Relaxed structures: Zr3Co4Ge4

In Zr3Co4Ge4, every Zr atom was replaced by Nb, Hf or Ta. Each began in the structure of Zr3Co4Ge4, and the atoms and the lattice relaxed within its symmetry.

Nb3Co4Ge4 (Immm), relaxed in PBEsol (VASP):
{"group": "Immm", "cell": {"a": 3.748, "b": 6.433, "c": 12.391}, "sites": [["Co", "8l", 0, 0.2973, 0.3216], ["Ge", "4h", 0, 0.2027, 0.5], ["Ge", "4i", 0, 0, 0.2129], ["Nb", "2a", 0, 0, 0], ["Nb", "4j", 0, 0.5, 0.1259]]}

Ta3Co4Ge4 (Immm), relaxed in PBEsol (VASP):
{"group": "Immm", "cell": {"a": 3.741, "b": 6.43, "c": 12.368}, "sites": [["Co", "8l", 0, 0.2966, 0.322], ["Ge", "4h", 0, 0.2026, 0.5], ["Ge", "4i", 0, 0, 0.2128], ["Ta", "2a", 0, 0, 0], ["Ta", "4j", 0, 0.5, 0.1266]]}

Ta3Co4Ge4 (Immm), held on the lattice of Zr3Co4Ge4, relaxed in r2SCAN (VASP):
{"group": "Immm", "cell": {"a": 3.827, "b": 6.584, "c": 12.893}, "sites": [["Co", "8l", 0, 0.294, 0.3216], ["Ge", "4h", 0, 0.2031, 0.5], ["Ge", "4i", 0, 0, 0.2118], ["Ta", "2a", 0, 0, 0], ["Ta", "4j", 0, 0.5, 0.1297]]}

Ta3Co4Ge4 (Immm), held on the lattice of Zr3Co4Ge4, relaxed in PBEsol (VASP):
{"group": "Immm", "cell": {"a": 3.808, "b": 6.543, "c": 12.822}, "sites": [["Co", "8l", 0, 0.2945, 0.322], ["Ge", "4h", 0, 0.2029, 0.5], ["Ge", "4i", 0, 0, 0.2122], ["Ta", "2a", 0, 0, 0], ["Ta", "4j", 0, 0.5, 0.129]]}
